Relaxed point defects in RuS4BiCu (P21)

Each is one defect in a periodic cell, named by the atoms that it adds and removes. Nearby atoms may have rearranged, and its site needn't be the most stable one. Unless it was free, the lattice is the bulk crystal's, which may come from another functional.

One S vacancy (Bi8Cu8Ru8S31, charge -1, atomic moments summing to 0.8 μB), loosely relaxed in r2SCAN:
55
Lattice="4.1424 -5.6936 8.93 -4.1424 -5.6936 -8.93 11.3195 0 1.73" pbc="T T T"
Bi -2.01 -5.296 -5.705
S 5.013 -5.502 -5.02
Bi 2.434 -5.604 -4.808
Bi -1.005 -8.499 -3.251
Bi -0.941 -2.767 -3.293
S -0.664 -5.966 -2.518
Bi 4.796 -8.353 -2.414
Bi 4.722 -2.74 -2.371
S 2.18 -8.28 -2.196
Cu 1.531 -6.161 -2.114
S 2.118 -2.541 -2.118
S 4.991 -5.863 -1.626
Cu 7.199 -6.021 -1.324
S 7.789 -2.566 -1.272
S 7.743 -8.187 -1.233
S 2.115 -10.71 -0.271
S 2.149 -4.976 -0.212
Ru 1.421 -8.484 0.161
Ru 1.413 -2.794 0.219
S 4.974 -9.148 0.266
S 4.958 -3.435 0.3
S 0.648 -6.328 0.559
S 0.647 -0.592 0.648
Ru 4.156 -11.282 0.707
S 7.796 -10.681 0.668
Ru 4.199 -5.624 0.664
S 7.805 -4.989 0.656
S 3.478 -7.821 1.022
Ru 7.073 -8.494 1.098
S 10.641 -3.468 1.129
Ru 7.057 -2.795 1.077
S 10.634 -9.162 1.155
S 3.415 -2.075 1.166
Ru 9.849 -11.344 1.528
S 6.291 -6.307 1.46
Ru 9.859 -5.649 1.525
S 6.263 -0.605 1.487
S 9.134 -2.153 1.934
S 9.141 -7.846 1.975
Cu 4.179 -9.403 2.811
S 3.487 -5.435 3.005
Cu 4.07 -3.273 3.051
S 6.269 -8.821 3.362
S 6.289 -3.092 3.353
Cu 9.908 -9.135 3.842
S 9.161 -5.37 3.84
Cu 9.769 -3.203 3.925
Bi 6.567 -5.572 4.121
S 12.083 -8.838 4.166
S 11.972 -3.146 4.235
Bi 12.207 -5.639 4.957
S 3.423 -5.884 6.422
Cu 5.627 -6.097 6.719
S 9.093 -5.946 7.363
Cu 11.304 -6.118 7.669

One interstitial Bi atom (Bi9Cu8Ru8S32, charge +1), loosely relaxed in r2SCAN:
57
Lattice="4.1424 -5.6936 8.93 -4.1424 -5.6936 -8.93 11.3195 0 1.73" pbc="T T T"
S -0.556 -5.328 -5.957
S 5.029 -5.417 -5.132
Bi 2.324 -5.505 -4.85
Bi 8.19 -5.852 -3.963
Bi 4.3 -7.847 -3.265
Bi -0.728 -8.436 -3.236
Bi -0.73 -2.936 -3.194
S -0.623 -5.937 -2.449
Bi 4.765 -3.03 -2.392
Cu 1.606 -5.974 -2.162
S 1.977 -8.215 -2.132
S 2.165 -2.698 -2.105
S 5.036 -5.839 -1.671
Cu 7.224 -6.04 -1.329
S 7.939 -2.846 -1.311
S 7.949 -8.138 -1.152
S 2.232 -10.757 -0.283
S 2.216 -5.076 -0.123
S 5.055 -9.212 0.172
Ru 1.475 -8.584 0.157
Ru 1.507 -2.853 0.235
S 5.07 -3.532 0.3
S 0.732 -0.663 0.522
S 7.861 -10.741 0.669
S 0.762 -6.399 0.721
Ru 4.334 -5.702 0.657
S 7.916 -5.064 0.697
Ru 4.26 -0.021 0.683
S 3.574 -7.907 0.971
S 10.698 -9.225 1.121
Ru 7.143 -8.543 1.077
Ru 7.153 -2.859 1.102
S 3.556 -2.183 1.074
S 10.733 -3.554 1.246
S 6.407 -6.377 1.429
S 6.348 -0.673 1.455
Ru 9.967 -5.73 1.581
S 9.202 -7.902 1.947
S 9.204 -2.184 1.927
S 3.861 -5.306 2.945
Cu 3.999 -8.776 3.061
Cu 4.149 -3.085 3.08
S 6.283 -8.726 3.337
S 6.403 -3.104 3.394
Cu 10.143 -3.456 3.702
Cu 9.765 -8.959 3.892
S 9.206 -5.499 3.883
S 11.975 -8.995 4.088
Bi 6.518 -5.666 4.113
S 12.272 -2.942 4.317
Bi 12.933 -6.689 5.261
Bi 10.786 -4.315 6.245
S 3.494 -6.04 6.38
Cu 5.713 -6.228 6.735
S 9.078 -6.219 7.389
Cu 11.288 -6.512 7.908
Ru 14.065 -5.713 10.406

One interstitial Bi atom (Bi9Cu8Ru8S32, charge +3), loosely relaxed in r2SCAN:
57
Lattice="4.1424 -5.6936 8.93 -4.1424 -5.6936 -8.93 11.3195 0 1.73" pbc="T T T"
Ru 5.77 -5.678 -7.353
S -0.686 -5.235 -6.065
S 5.261 -5.476 -5.052
Bi 0.598 -7.093 -4.545
Bi 7.985 -5.568 -3.973
Bi 3.011 -4.805 -3.953
Bi -0.946 -2.966 -3.237
S -0.801 -5.715 -2.538
Bi 4.862 -8.443 -2.409
Bi 4.974 -2.552 -2.342
S 2.179 -8.23 -2.146
Cu 1.367 -6.133 -2.062
S 2.28 -2.488 -2.082
S 4.992 -5.884 -1.662
Cu 7.231 -5.925 -1.339
S 7.578 -8.146 -1.212
S 7.812 -2.449 -1.204
S 2.189 -10.682 -0.217
S 2.173 -4.987 -0.193
Ru 1.415 -8.497 0.144
Ru 1.466 -2.802 0.213
S 4.982 -9.155 0.271
S 5.031 -3.456 0.258
S 0.649 -6.339 0.522
Ru 4.231 -5.649 0.609
S 7.843 -4.989 0.648
S 0.715 -0.625 0.584
Ru 4.259 -11.337 0.651
S 7.811 -10.703 0.814
S 10.633 -9.174 1.031
S 3.479 -7.849 1.015
Ru 7.06 -8.502 1.076
Ru 7.116 -2.805 1.072
S 3.524 -2.149 1.051
S 10.654 -3.447 1.192
S 6.324 -6.305 1.42
Ru 9.887 -5.656 1.507
S 6.311 -0.624 1.549
S 9.172 -7.878 1.879
S 9.165 -2.172 2.01
Cu 4.2 -3.654 2.75
S 3.451 -5.692 3.047
Cu 4.112 -8.807 3.051
S 6.403 -3.3 3.258
S 6.308 -8.621 3.358
S 9.205 -5.49 3.836
Cu 9.76 -8.931 3.905
Cu 9.858 -3.356 3.922
Bi 6.623 -5.815 4.108
S 12 -8.769 4.184
S 12.062 -3.152 4.257
Bi 12.133 -5.727 4.918
Bi 2.693 -3.716 5.441
S 3.532 -6.064 6.56
Cu 5.76 -6.046 6.769
S 9.252 -5.777 7.332
Cu 11.5 -5.935 7.647

One interstitial Bi atom (Bi9Cu8Ru8S32, charge -1), loosely relaxed in r2SCAN:
57
Lattice="4.1424 -5.6936 8.93 -4.1424 -5.6936 -8.93 11.3195 0 1.73" pbc="T T T"
S -0.703 -5.925 -5.888
S 5.281 -5.258 -5.177
Bi 3.255 -6.832 -4.437
Bi 7.888 -5.855 -3.976
Bi 0.668 -4.4 -3.941
Bi -0.901 -8.809 -3.248
S -0.775 -6.289 -2.45
Bi 4.84 -2.681 -2.476
Bi 4.842 -8.662 -2.289
Cu 1.508 -6.356 -2.231
S 2.161 -2.558 -2.187
S 2.161 -8.487 -2.093
S 4.967 -6.051 -1.749
Cu 7.177 -6.366 -1.362
S 7.469 -2.222 -1.262
S 7.771 -8.545 -1.239
S 2.116 -5.093 -0.331
S 2.171 -10.776 -0.165
S 4.978 -3.531 0.125
Ru 1.38 -2.89 0.07
Ru 1.413 -8.599 0.248
S 4.944 -9.252 0.542
Ru 4.208 -5.668 0.498
S 7.864 -5.03 0.463
S 0.643 -0.738 0.483
S 0.634 -6.4 0.551
Ru 4.183 -0.075 0.718
S 7.753 -10.748 0.802
S 10.624 -3.543 0.932
Ru 7.045 -2.856 0.924
S 3.454 -2.25 0.885
S 3.467 -7.854 1.095
S 10.66 -9.249 1.177
Ru 7.068 -8.519 1.171
S 6.368 -6.284 1.315
Ru 9.885 -5.725 1.478
S 6.323 -0.711 1.602
S 9.156 -2.237 1.796
S 9.135 -7.869 1.953
S 3.45 -5.115 2.785
Cu 3.964 -2.756 3.048
Cu 4.589 -7.049 3.052
S 6.18 -3.252 3.157
S 6.364 -8.433 3.424
S 9.25 -5.257 3.742
Cu 9.82 -8.75 3.94
Cu 9.521 -2.98 3.964
S 11.858 -3.07 4.097
Bi 6.691 -5.642 4.242
S 12.052 -8.937 4.268
Bi 2.54 -7.918 4.687
Bi 12.107 -5.548 4.914
S 3.417 -5.912 6.35
Cu 5.593 -6.149 6.772
S 9.008 -5.879 7.312
Cu 11.237 -5.625 7.6
Ru 14.053 -5.716 10.407

One interstitial Bi atom (Bi9Cu8Ru8S32, charge -3), loosely relaxed in r2SCAN:
57
Lattice="4.1424 -5.6936 8.93 -4.1424 -5.6936 -8.93 11.3195 0 1.73" pbc="T T T"
S -0.622 -5.516 -5.986
S 5.457 -5.14 -5.129
Bi 3.407 -6.749 -4.676
Bi 8.027 -5.681 -3.983
Bi -0.904 -8.8 -3.325
Bi 0.809 -4.19 -3.318
Bi 4.821 -8.49 -2.515
S -0.827 -6.289 -2.537
Bi 5.01 -2.682 -2.432
S 2.189 -8.486 -2.169
S 2.351 -2.354 -2.083
Cu 1.41 -6.446 -1.961
S 5.069 -5.968 -1.721
Cu 7.285 -6.28 -1.353
S 7.814 -8.476 -1.32
S 7.616 -2.394 -1.229
S 2.243 -5.034 -0.272
S 2.222 -10.754 -0.195
Ru 1.52 -2.837 0.125
Ru 1.483 -8.571 0.182
S 5.039 -3.533 0.202
S 5.041 -9.219 0.356
S 0.714 -6.378 0.475
Ru 4.287 -5.695 0.547
S 0.701 -0.709 0.512
S 7.913 -5.007 0.562
Ru 4.261 -0.026 0.644
S 7.825 -10.745 0.731
S 10.855 -3.588 0.77
Ru 7.057 -2.848 0.991
S 3.529 -2.18 1.009
S 10.736 -9.231 1.13
Ru 7.154 -8.523 1.084
S 3.544 -7.88 1.068
S 6.404 -6.343 1.328
Ru 9.94 -5.743 1.438
Ru 9.971 -11.352 1.524
S 6.318 -0.677 1.51
S 9.201 -7.862 1.886
S 8.975 -2.043 2.12
S 3.523 -5.35 2.838
Cu 4.447 -9.163 2.865
Cu 4.045 -3.178 2.99
S 6.248 -3.306 3.228
S 6.576 -8.633 3.397
S 9.271 -5.381 3.751
Cu 9.814 -3.219 3.848
Cu 9.877 -8.607 3.925
Bi 6.678 -5.864 4.049
S 12.024 -3.058 4.144
S 12.11 -8.756 4.245
Bi 2.731 -7.758 4.73
Bi 12.199 -5.59 4.883
S 3.546 -5.874 6.408
Cu 5.778 -5.933 6.658
S 9.142 -5.879 7.248
Cu 11.379 -5.804 7.555

One interstitial Bi atom (Bi9Cu8Ru8S32, charge +2, atomic moments summing to 0.8 μB), loosely relaxed in r2SCAN:
57
Lattice="4.1424 -5.6936 8.93 -4.1424 -5.6936 -8.93 11.3195 0 1.73" pbc="T T T"
Ru 5.784 -5.678 -7.348
S -0.679 -5.232 -6.053
S 5.253 -5.467 -5.056
Bi 0.607 -7.082 -4.519
Bi 7.99 -5.557 -3.974
Bi 2.988 -4.846 -3.93
Bi -0.935 -2.949 -3.231
S -0.83 -5.706 -2.549
Bi 4.867 -8.445 -2.398
Bi 4.966 -2.563 -2.351
S 2.176 -8.255 -2.155
S 2.279 -2.48 -2.066
Cu 1.328 -6.171 -2.015
S 5.001 -5.887 -1.656
Cu 7.249 -5.917 -1.345
S 7.565 -8.135 -1.215
S 7.81 -2.454 -1.222
S 2.186 -10.693 -0.219
S 2.178 -4.987 -0.194
Ru 1.424 -8.514 0.143
Ru 1.478 -2.801 0.231
S 4.984 -9.147 0.283
S 5.035 -3.455 0.261
S 0.649 -6.352 0.506
Ru 4.238 -5.643 0.624
S 0.707 -0.633 0.587
Ru 4.254 -11.319 0.651
S 7.843 -4.995 0.653
S 7.814 -10.708 0.786
S 10.634 -9.174 1.016
S 3.478 -7.844 1.023
Ru 7.062 -8.496 1.074
Ru 7.126 -2.82 1.062
S 3.535 -2.135 1.054
S 10.661 -3.443 1.203
S 6.324 -6.315 1.421
Ru 9.887 -5.645 1.511
S 6.322 -0.627 1.543
S 9.175 -7.874 1.87
S 9.164 -2.167 2.007
Cu 4.216 -3.634 2.759
S 3.451 -5.677 3.035
Cu 4.124 -8.798 3.064
S 6.418 -3.298 3.263
S 6.322 -8.628 3.372
S 9.211 -5.486 3.838
Cu 9.762 -8.926 3.886
Cu 9.836 -3.338 3.934
Bi 6.627 -5.806 4.111
S 11.997 -8.763 4.181
S 12.051 -3.154 4.268
Bi 12.127 -5.737 4.914
Bi 2.653 -3.739 5.375
S 3.53 -6.071 6.558
Cu 5.754 -6.043 6.756
S 9.243 -5.784 7.329
Cu 11.508 -5.928 7.62

One interstitial Cu atom (Bi8Cu9Ru8S32, charge +1), loosely relaxed in r2SCAN:
57
Lattice="4.1424 -5.6936 8.93 -4.1424 -5.6936 -8.93 11.3195 0 1.73" pbc="T T T"
S -0.483 -5.37 -5.958
S 5.043 -5.36 -5.101
Bi 2.378 -5.64 -4.823
Cu 6.508 -6.943 -4.534
Bi 8.35 -5.23 -3.52
Bi -0.915 -8.463 -3.276
Bi -0.832 -2.675 -3.255
S -0.688 -5.94 -2.54
Bi 4.707 -8.464 -2.381
Bi 4.687 -2.736 -2.396
Cu 1.52 -6.119 -2.178
S 2.11 -8.276 -2.144
S 2.105 -2.52 -2.118
S 4.943 -5.946 -1.644
S 7.796 -8.319 -1.287
Cu 7.124 -6.207 -1.252
S 7.844 -2.577 -1.297
S 2.168 -10.695 -0.183
S 2.166 -5.004 -0.233
Ru 1.442 -8.499 0.202
S 4.974 -3.472 0.25
Ru 1.43 -2.809 0.199
S 5.001 -9.169 0.271
S 0.66 -6.317 0.549
S 7.828 -10.719 0.637
Ru 4.217 -5.664 0.647
S 7.813 -5.034 0.64
S 0.659 -0.621 0.617
Ru 4.232 -11.343 0.654
Ru 7.089 -2.837 1.028
S 10.666 -9.169 1.123
Ru 7.106 -8.532 1.065
S 3.499 -7.85 1.078
S 10.655 -3.471 1.12
S 3.481 -2.143 1.074
S 6.307 -6.347 1.445
S 6.332 -0.653 1.416
Ru 9.889 -11.35 1.508
Ru 9.877 -5.661 1.483
S 9.165 -7.862 1.905
S 9.137 -2.167 1.885
S 3.478 -5.428 2.982
Cu 4.123 -3.29 3.01
Cu 4.222 -8.87 3.052
S 6.333 -3.101 3.335
S 6.433 -8.805 3.397
S 9.154 -5.539 3.848
Cu 9.771 -3.438 3.815
Cu 9.812 -8.892 3.917
Bi 6.547 -5.597 4.095
S 12.001 -8.647 4.226
S 11.997 -3.08 4.223
Bi 12.202 -5.675 4.976
S 3.47 -5.886 6.422
Cu 5.683 -6.047 6.776
S 9.102 -5.947 7.281
Cu 11.304 -6.151 7.627

One interstitial Cu atom (Bi8Cu9Ru8S32, charge +3), loosely relaxed in r2SCAN:
57
Lattice="4.1424 -5.6936 8.93 -4.1424 -5.6936 -8.93 11.3195 0 1.73" pbc="T T T"
S -0.658 -5.433 -5.986
S 5.055 -5.325 -5.158
Bi 2.478 -5.682 -4.881
Bi 8.068 -5.57 -3.995
Bi -0.925 -8.37 -3.293
Bi -0.98 -2.699 -3.316
S -0.685 -5.87 -2.559
Bi 4.639 -8.404 -2.395
Bi 4.948 -2.921 -2.334
Cu 1.545 -5.905 -2.222
S 2.237 -2.796 -2.171
S 2.076 -8.097 -2.102
S 4.999 -5.908 -1.578
S 7.787 -8.252 -1.333
Cu 7.243 -6.1 -1.322
S 7.748 -2.539 -1.269
S 2.156 -10.681 -0.263
S 2.163 -4.982 -0.197
S 4.975 -9.144 0.229
Ru 1.424 -8.464 0.171
Ru 1.425 -2.778 0.21
S 4.996 -3.45 0.346
S 0.675 -6.31 0.549
S 0.655 -0.581 0.541
Ru 4.206 -11.334 0.603
S 7.811 -10.685 0.573
S 7.813 -4.98 0.65
Ru 4.223 -5.616 0.678
Ru 7.089 -8.499 1.016
S 3.489 -2.118 1.018
S 10.649 -9.133 1.083
S 3.478 -7.826 1.074
S 10.653 -3.415 1.066
Ru 7.075 -2.783 1.07
Ru 9.881 -11.304 1.448
S 6.345 -6.312 1.427
S 6.316 -0.598 1.4
Ru 9.92 -5.602 1.476
S 9.144 -7.791 1.86
S 9.147 -2.092 1.866
S 3.389 -5.228 2.933
Cu 4.029 -8.983 2.973
Cu 4.143 -3.095 3.055
S 6.252 -8.846 3.23
Cu 5.596 -5.219 3.249
S 6.392 -3.089 3.368
S 9.448 -5.16 3.757
Cu 9.639 -8.771 3.911
Cu 9.718 -2.931 3.915
S 11.9 -8.77 4.16
S 11.965 -3.009 4.167
Bi 7.29 -6.682 4.636
Bi 11.924 -5.549 4.938
S 3.468 -5.916 6.384
Cu 5.576 -6.413 6.88
S 9.07 -5.981 7.227
Cu 11.286 -6.081 7.568

One interstitial Cu atom (Bi8Cu9Ru8S32, charge -1), loosely relaxed in r2SCAN:
57
Lattice="4.1424 -5.6936 8.93 -4.1424 -5.6936 -8.93 11.3195 0 1.73" pbc="T T T"
S -0.686 -5.362 -6.028
S 5.007 -5.276 -5.167
Bi 2.426 -5.728 -4.876
Bi 8.043 -5.552 -4.013
Bi -0.982 -8.392 -3.319
Bi -0.919 -2.718 -3.294
S -0.718 -5.893 -2.586
Bi 4.692 -8.406 -2.448
Bi 4.83 -3.012 -2.295
S 2.108 -8.217 -2.184
Cu 1.492 -6.074 -2.217
S 2.153 -2.59 -2.11
S 4.969 -5.934 -1.625
S 7.74 -8.174 -1.302
Cu 7.188 -6.006 -1.322
S 7.795 -2.594 -1.269
S 2.135 -10.704 -0.329
S 2.159 -4.988 -0.243
Ru 1.399 -8.491 0.125
S 4.975 -9.16 0.198
Ru 1.417 -2.791 0.189
S 4.985 -3.491 0.399
S 0.655 -6.323 0.491
S 0.634 -0.605 0.509
S 7.797 -10.679 0.555
Ru 4.182 -5.662 0.658
S 7.773 -4.995 0.679
Ru 7.056 -8.502 1.007
S 3.448 -7.838 1.017
S 10.633 -9.144 1.074
S 10.66 -3.437 1.091
Ru 7.08 -2.771 1.107
S 3.467 -2.131 1.088
Ru 9.857 -11.31 1.449
S 6.299 -0.618 1.378
Ru 9.901 -5.61 1.466
S 6.288 -6.299 1.552
S 9.125 -7.8 1.867
S 9.129 -2.087 1.887
Cu 4.013 -8.9 2.982
S 3.452 -5.378 2.958
Cu 4.152 -3.223 3.102
S 6.22 -8.883 3.259
S 6.385 -3.037 3.41
Cu 5.706 -5.227 3.583
S 9.487 -5.085 3.747
Cu 9.834 -2.856 3.911
Cu 9.587 -8.716 3.96
S 11.887 -8.745 4.151
S 12.047 -2.97 4.268
Bi 7.569 -6.678 4.683
Bi 12.046 -5.536 4.926
S 3.437 -5.918 6.377
Cu 5.66 -6.045 6.508
S 9.13 -6.058 7.243
Cu 11.366 -6.113 7.529
Ru 8.338 -5.646 9.501

One interstitial Cu atom (Bi8Cu9Ru8S32, charge -3), loosely relaxed in r2SCAN:
57
Lattice="4.1424 -5.6936 8.93 -4.1424 -5.6936 -8.93 11.3195 0 1.73" pbc="T T T"
Ru 0.074 -5.678 -8.232
S -0.778 -5.431 -5.948
S 5.25 -4.996 -5.227
Bi 3.109 -6.367 -4.428
Bi 7.906 -5.479 -3.968
Bi -0.959 -8.35 -3.308
Bi -0.937 -2.738 -3.299
S -0.706 -5.852 -2.578
Bi 4.684 -8.46 -2.416
Bi 4.88 -2.853 -2.308
Cu 1.515 -5.931 -2.242
S 2.087 -8.164 -2.112
S 2.203 -2.714 -2.113
S 4.98 -5.959 -1.591
S 7.774 -8.199 -1.275
Cu 7.196 -6.03 -1.31
S 7.784 -2.557 -1.219
S 2.191 -10.689 -0.235
S 2.192 -4.998 -0.188
Ru 1.411 -8.475 0.176
Ru 1.418 -2.79 0.205
S 4.986 -9.199 0.338
S 4.983 -3.506 0.408
S 0.664 -6.302 0.539
S 0.659 -0.598 0.524
S 7.796 -10.69 0.617
Ru 4.219 -5.692 0.708
S 7.773 -4.998 0.69
S 10.677 -9.132 1.075
Ru 7.076 -8.494 1.052
S 3.477 -7.868 1.11
S 10.669 -3.442 1.108
Ru 7.064 -2.768 1.119
S 3.467 -2.154 1.119
Ru 9.917 -11.297 1.446
Ru 9.925 -5.621 1.456
S 6.344 -6.327 1.591
S 6.361 -0.577 1.562
S 9.139 -7.786 1.852
S 9.142 -2.071 1.906
S 3.45 -5.463 3.004
Cu 4.059 -9.036 3.068
Cu 3.912 -3.316 3.085
S 6.263 -8.996 3.279
S 6.089 -2.933 3.358
S 9.489 -5.186 3.758
Cu 9.573 -8.401 3.997
Cu 7.626 -4.207 4.046
Cu 9.708 -2.776 3.993
S 11.912 -8.623 4.231
S 11.977 -2.955 4.242
Bi 7.175 -6.873 4.543
Bi 12.161 -5.52 4.999
S 3.46 -5.925 6.356
Cu 5.626 -6.249 6.787
S 9.128 -6.009 7.332
Cu 11.36 -6.075 7.589

One interstitial Ru atom (Bi8Cu8Ru9S32, charge +2), loosely relaxed in r2SCAN:
57
Lattice="4.1424 -5.6936 8.93 -4.1424 -5.6936 -8.93 11.3195 0 1.73" pbc="T T T"
S -0.621 -5.452 -5.918
S 5.107 -5.37 -5.067
Bi 2.551 -5.664 -4.776
Bi 8.099 -5.554 -3.92
Bi -0.953 -2.752 -3.279
Bi -0.889 -8.368 -3.248
S -0.597 -5.876 -2.5
Bi 4.733 -8.429 -2.387
Bi 4.81 -2.686 -2.406
Cu 1.607 -6.111 -2.176
S 2.209 -2.64 -2.166
S 2.157 -8.263 -2.145
S 4.982 -5.94 -1.624
S 7.837 -8.279 -1.297
S 7.786 -2.455 -1.345
Cu 7.1 -6.223 -1.014
S 2.19 -10.665 -0.189
S 2.18 -4.966 -0.25
Ru 1.461 -8.475 0.209
S 5.019 -3.444 0.233
Ru 1.459 -2.777 0.199
S 5 -9.12 0.259
S 8.035 -4.849 0.475
S 7.856 -10.66 0.646
S 0.739 -6.306 0.599
Ru 4.195 -5.599 0.646
S 0.696 -0.582 0.624
Ru 4.25 -11.301 0.66
Ru 7.174 -2.742 1.008
S 10.684 -9.108 1.13
Ru 7.111 -8.487 1.053
S 3.492 -7.809 1.09
S 10.736 -3.403 1.119
S 3.535 -2.108 1.05
Ru 9.906 -11.296 1.531
Ru 9.96 -5.573 1.516
S 6.333 -0.54 1.454
S 6.141 -6.397 1.614
S 9.165 -7.81 1.901
S 9.204 -2.072 1.891
Ru 7.598 -4.811 2.675
S 3.539 -5.203 2.929
Cu 4.137 -9.007 3.004
Cu 4.15 -3.06 3.05
S 6.376 -8.876 3.31
S 6.357 -2.981 3.274
Cu 9.731 -3.394 3.7
Cu 9.802 -8.889 3.878
S 9.309 -5.541 3.9
S 12.017 -8.752 4.228
Bi 5.839 -6.292 4.215
S 11.933 -3.087 4.19
Bi 12.281 -5.553 4.992
S 3.446 -5.925 6.434
Cu 5.598 -6.261 7.002
S 9.134 -5.882 7.282
Cu 11.347 -5.996 7.623

One interstitial Ru atom (Bi8Cu8Ru9S32, charge +4), loosely relaxed in r2SCAN:
57
Lattice="4.1424 -5.6936 8.93 -4.1424 -5.6936 -8.93 11.3195 0 1.73" pbc="T T T"
Ru 5.76 -5.679 -7.312
S -0.358 -5.238 -5.997
S 5.139 -5.667 -4.884
Bi 2.405 -5.643 -4.811
Bi 8.36 -5.408 -3.954
Bi -0.825 -8.416 -3.307
Bi -0.84 -2.697 -3.229
Ru 6.254 -7.196 -3.122
Bi 4.363 -9.08 -2.58
S -0.705 -5.888 -2.544
Bi 4.69 -2.857 -2.394
Cu 1.547 -5.861 -2.205
S 1.894 -8.066 -2.112
S 2.11 -2.542 -2.023
S 4.939 -5.809 -1.722
S 7.672 -7.92 -1.287
Cu 7.235 -5.684 -1.311
S 7.854 -2.703 -1.293
S 2.171 -10.677 -0.216
S 2.147 -4.962 -0.17
S 4.977 -9.177 0.188
Ru 1.387 -8.467 0.169
S 4.97 -3.453 0.283
Ru 1.403 -2.769 0.289
S 7.856 -10.698 0.647
S 0.649 -6.285 0.589
Ru 4.241 -5.683 0.603
S 0.697 -0.592 0.642
Ru 4.256 -11.353 0.664
S 7.812 -4.978 0.722
Ru 7.073 -8.47 0.967
S 3.496 -7.871 1.001
S 10.627 -9.169 1.12
S 10.659 -3.451 1.141
Ru 7.091 -2.804 1.069
S 3.492 -2.151 1.14
S 6.294 -6.342 1.426
S 6.36 -0.622 1.427
Ru 9.881 -5.655 1.47
S 9.147 -7.844 1.861
S 9.15 -2.178 1.932
S 3.493 -5.493 2.936
Cu 4.283 -8.731 3.018
Cu 4.137 -3.351 3.045
S 6.513 -8.825 3.351
S 6.34 -3.125 3.378
Cu 9.763 -9.225 3.687
S 9.194 -5.47 3.813
Cu 9.713 -3.297 3.917
Bi 6.554 -5.667 4.085
S 11.93 -8.708 4.158
S 11.909 -3.042 4.342
Bi 12.185 -5.677 4.999
S 3.439 -5.899 6.493
Cu 5.654 -6.09 6.759
S 9.187 -6.014 7.339
Cu 11.376 -6.272 7.716

One interstitial Ru atom (Bi8Cu8Ru9S32, charge -2), loosely relaxed in r2SCAN:
57
Lattice="4.1424 -5.6936 8.93 -4.1424 -5.6936 -8.93 11.3195 0 1.73" pbc="T T T"
Ru 0.147 -5.709 -8.183
S -0.583 -5.455 -5.887
Ru 3.557 -7.059 -5.183
S 5.243 -5.362 -5.155
Bi 1.932 -5.293 -4.241
Bi 7.896 -5.631 -3.96
Bi -0.945 -8.457 -3.277
Bi -0.881 -2.764 -3.253
Bi 4.493 -8.075 -2.853
S -0.847 -5.956 -2.502
Bi 4.79 -2.756 -2.376
S 1.999 -8.302 -2.108
S 2.183 -2.552 -2.105
Cu 1.273 -6.22 -1.831
S 5.001 -5.774 -1.676
S 7.784 -8.339 -1.28
Cu 7.161 -6.211 -1.313
S 7.836 -2.56 -1.271
S 2.258 -10.719 -0.163
S 2.208 -5.024 -0.145
Ru 1.459 -8.545 0.234
Ru 1.485 -2.847 0.203
S 5.024 -9.201 0.264
S 5.028 -3.507 0.28
S 0.725 -0.661 0.545
S 0.674 -6.363 0.639
S 7.844 -5.041 0.648
S 7.871 -10.717 0.656
Ru 4.268 -5.68 0.657
Ru 7.102 -2.866 1.01
S 10.713 -9.19 1.144
Ru 7.124 -8.514 1.098
S 3.565 -7.915 1.115
S 10.716 -3.517 1.119
S 3.533 -2.177 1.102
S 6.358 -6.355 1.44
Ru 9.992 -11.339 1.472
Ru 9.893 -5.702 1.544
S 6.425 -0.653 1.548
S 9.172 -7.876 1.942
S 9.121 -2.099 1.952
S 3.55 -5.447 2.981
Cu 4.236 -9.004 3.099
Cu 4.035 -3.259 3.065
S 6.267 -3.194 3.297
S 6.46 -8.686 3.385
Cu 9.822 -3.276 3.775
S 9.211 -5.431 3.883
Cu 9.755 -8.815 3.962
Bi 6.63 -5.701 4.153
S 12.014 -3.122 4.225
S 12.014 -8.801 4.281
Bi 12.268 -5.605 5.043
S 3.544 -5.937 6.359
Cu 5.76 -6.07 6.767
S 9.146 -5.98 7.351
Cu 11.356 -6.103 7.637

One interstitial Ru atom (Bi8Cu8Ru9S32, charge -4), loosely relaxed in r2SCAN:
57
Lattice="4.1424 -5.6936 8.93 -4.1424 -5.6936 -8.93 11.3195 0 1.73" pbc="T T T"
S -0.742 -5.436 -5.957
S 5.212 -5.035 -5.176
Bi 2.838 -5.932 -4.65
Bi 7.964 -5.571 -3.942
Bi -0.935 -8.386 -3.337
Bi -0.946 -2.681 -3.306
S -0.63 -5.882 -2.601
Bi 4.588 -8.497 -2.456
Cu 1.587 -5.887 -2.284
Bi 4.841 -2.922 -2.286
S 2.025 -8.155 -2.177
S 2.183 -2.669 -2.029
S 4.889 -6.027 -1.623
S 7.761 -8.269 -1.29
S 7.77 -2.398 -1.29
Cu 7.014 -6.221 -1.04
S 2.158 -10.72 -0.29
S 2.121 -5.009 -0.211
Ru 1.391 -8.508 0.14
Ru 1.404 -2.804 0.238
S 4.957 -9.237 0.289
S 7.98 -4.856 0.392
S 4.981 -3.553 0.399
S 0.64 -6.358 0.543
S 0.653 -0.595 0.541
S 7.796 -10.7 0.61
Ru 4.105 -5.719 0.685
Ru 4.204 -0.017 0.656
Ru 7.021 -8.554 1.035
S 10.636 -9.128 1.065
S 3.417 -7.892 1.072
S 10.703 -3.443 1.089
Ru 7.084 -2.729 1.097
S 3.481 -2.194 1.113
Ru 9.966 -5.605 1.403
Ru 9.889 -11.295 1.47
S 6.282 -0.622 1.498
S 9.092 -7.765 1.85
S 6.006 -6.532 1.788
S 9.108 -2.027 1.943
Ru 7.511 -5.017 2.563
Cu 4.015 -8.993 3.04
S 3.355 -5.436 2.981
Cu 4.079 -3.349 3.075
S 6.248 -9.082 3.312
S 6.289 -3.247 3.296
S 9.489 -5.06 3.76
Cu 9.629 -8.453 3.994
Cu 9.689 -2.799 3.979
S 11.926 -8.717 4.197
S 11.966 -2.855 4.293
Bi 7.348 -6.834 4.532
Bi 12.106 -5.407 5.009
S 3.501 -5.892 6.38
Cu 5.704 -6.181 6.658
S 9.119 -6.03 7.315
Cu 11.375 -5.916 7.51
